Relaxed structures: Fm-3m MgSe(100) on Cmcm InPO4(011)

4 cells of MgSe(100) on 1 of InPO4(011), with [001] along [100]; the film is strained by −2.2% and −4.2% in the plane and +2.1% along its normal. The learned potential PET-MAD placed the film on the substrate, for up to three pairs of terminations. DFT then relaxed up to 6 Å on each side of the interface, with the rest of the substrate held and the rest of the film rigid, and the same atoms of each slab alone.

The interface (14 In, 28 Mg, 56 O, 14 P and 28 Se atoms), relaxed in r2SCAN+rVV10:
140
Lattice="5.3292 0 0 0 10.4464 0 0 0 50.4" pbc="T T F"
O 5.328 4.18 6.751
O 1.257 1.244 6.911
O 4.07 1.232 6.907
O 0.009 9.505 6.971
P 0.001 0.572 7.458
In 2.669 2.312 7.967
In 0.004 7.877 8.135
P 0.001 4.443 8.194
O 5.325 5.956 8.623
O 1.295 3.84 8.918
O 4.036 3.837 8.919
O 5.327 0.655 8.99
O 1.402 8.657 9.529
O 3.932 8.653 9.53
O 2.662 6.526 9.584
O 2.663 1.143 9.693
P 2.665 7.945 10.11
In 2.667 4.654 10.488
In 0.001 9.955 10.668
P 2.664 1.433 11.168
O 2.662 2.891 11.569
O 2.664 8.177 11.597
O 1.401 0.749 11.789
O 3.929 0.75 11.787
O 1.279 5.571 12.034
O 4.051 5.573 12.033
O 5.327 3.448 12.179
O 0 8.592 12.249
P 0 4.889 12.647
In 0 1.637 13.194
In 2.665 6.86 13.194
P 0 8.831 13.741
O 0 5.129 14.14
O 0 10.268 14.212
O 1.273 8.14 14.331
O 4.056 8.14 14.331
O 1.392 2.559 14.637
O 3.937 2.559 14.637
O 2.665 0.432 14.756
O 2.665 5.571 14.828
P 2.665 1.868 15.227
In 0 3.839 15.774
In 2.665 9.063 15.774
P 2.665 5.811 16.321
O 2.665 2.108 16.719
O 2.665 7.247 16.791
O 1.392 5.119 16.911
O 3.937 5.119 16.911
O 1.273 9.985 17.216
O 4.056 9.985 17.216
O 0 7.858 17.336
O 0 2.55 17.408
P 0 9.294 17.806
In 2.665 0.819 18.353
In 0 6.042 18.353
P 0 2.79 18.9
O 0 9.564 19.299
O 0 4.223 19.377
O 1.271 2.084 19.484
O 4.058 2.084 19.484
O 2.665 4.868 19.81
O 1.387 6.999 19.787
O 3.942 6.999 19.787
O 2.665 10.023 20.056
P 2.665 6.285 20.361
In 2.665 3.058 20.849
In 0 8.3 20.929
P 2.665 10.286 21.549
O 2.665 6.441 21.859
O 2.665 1.286 21.995
O 1.387 9.595 22.155
O 3.942 9.595 22.155
O 1.276 3.93 22.256
O 4.054 3.93 22.256
O 0 7.026 22.515
O 0 1.822 22.59
P 0 3.303 22.915
In 2.665 5.096 23.499
In 0 0.018 23.615
P 0 7.089 24.024
O 0 3.72 24.349
O 1.299 6.408 24.526
O 4.03 6.408 24.526
O 0 8.537 24.601
Se 0 1.012 26.037
Se 2.665 3.796 25.991
Mg 2.665 6.535 26.21
Mg 0 3.971 26.265
Mg 2.665 1.214 26.7
Mg 0 8.836 26.696
Se 2.665 9.065 26.71
Se 0 6.341 27.248
Se 2.664 1.256 29.364
Mg 2.665 8.974 29.379
Se 0 3.691 29.501
Se 0 9.093 29.61
Mg 2.664 3.861 29.727
Mg 0 1.175 29.811
Mg 0 6.39 29.752
Se 2.665 6.404 29.778
Se 0 1.182 32.437
Mg 2.665 1.182 32.437
Mg 0 3.794 32.437
Se 2.665 3.794 32.437
Se 0 6.405 32.437
Mg 2.665 6.405 32.437
Mg 0 9.017 32.437
Se 2.665 9.017 32.437
Mg 0 1.182 35.219
Se 2.665 1.182 35.219
Se 0 3.794 35.219
Mg 2.665 3.794 35.219
Mg 0 6.405 35.219
Se 2.665 6.405 35.219
Se 0 9.017 35.219
Mg 2.665 9.017 35.219
Se 0 1.182 38.002
Mg 2.665 1.182 38.002
Mg 0 3.794 38.002
Se 2.665 3.794 38.002
Se 0 6.405 38.002
Mg 2.665 6.405 38.002
Mg 0 9.017 38.002
Se 2.665 9.017 38.002
Se 2.664 1.179 40.743
Se 5.328 3.791 40.743
Se 2.664 6.403 40.743
Se 5.328 9.014 40.743
Mg 0 1.181 40.868
Mg 2.665 3.792 40.868
Mg 0 6.404 40.868
Mg 2.665 9.015 40.868
Mg 2.663 1.18 43.4
Mg 5.327 3.792 43.4
Mg 2.663 6.403 43.4
Mg 5.327 9.015 43.4
Se 5.327 1.179 43.649
Se 2.663 3.791 43.649
Se 5.327 6.402 43.649
Se 2.663 9.014 43.649

The strained slab of Fm-3m MgSe(100) alone (28 Mg and 28 Se atoms), relaxed in r2SCAN+rVV10:
56
Lattice="5.3292 0 0 0 10.4464 0 0 0 30.24" pbc="T T F"
Se 0 1.167 6.671
Se 2.664 3.779 6.67
Se 0 6.391 6.67
Se 2.664 9.002 6.67
Mg 2.664 1.168 6.935
Mg 5.329 3.779 6.935
Mg 2.664 6.391 6.935
Mg 5.329 9.002 6.935
Mg -0.001 1.168 9.473
Mg 2.664 3.779 9.473
Mg -0.001 6.391 9.472
Mg 2.664 9.003 9.473
Se 2.664 1.168 9.583
Se 5.329 3.78 9.583
Se 2.664 6.391 9.583
Se 5.329 9.003 9.583
Mg 2.664 1.168 12.337
Se 5.328 1.168 12.337
Se 2.664 3.78 12.337
Mg 5.328 3.78 12.337
Mg 2.664 6.391 12.337
Se 5.328 6.391 12.337
Se 2.664 9.003 12.337
Mg 5.328 9.003 12.337
Se 2.664 1.168 15.119
Mg 5.328 1.168 15.119
Mg 2.664 3.78 15.119
Se 5.328 3.78 15.119
Se 2.664 6.391 15.119
Mg 5.328 6.391 15.119
Mg 2.664 9.003 15.119
Se 5.328 9.003 15.119
Mg 2.664 1.168 17.902
Se 5.328 1.168 17.902
Se 2.664 3.78 17.902
Mg 5.328 3.78 17.902
Mg 2.664 6.391 17.902
Se 5.328 6.391 17.902
Se 2.664 9.003 17.902
Mg 5.328 9.003 17.902
Se 2.663 1.165 20.643
Se 5.328 3.777 20.643
Se 2.663 6.388 20.643
Se 5.328 9 20.643
Mg -0.001 1.167 20.768
Mg 2.664 3.778 20.768
Mg -0.001 6.39 20.768
Mg 2.664 9.001 20.768
Mg 2.662 1.166 23.3
Mg 5.326 3.777 23.3
Mg 2.662 6.389 23.3
Mg 5.326 9.001 23.3
Se 5.327 1.165 23.549
Se 2.662 3.776 23.549
Se 5.327 6.388 23.549
Se 2.662 9 23.549
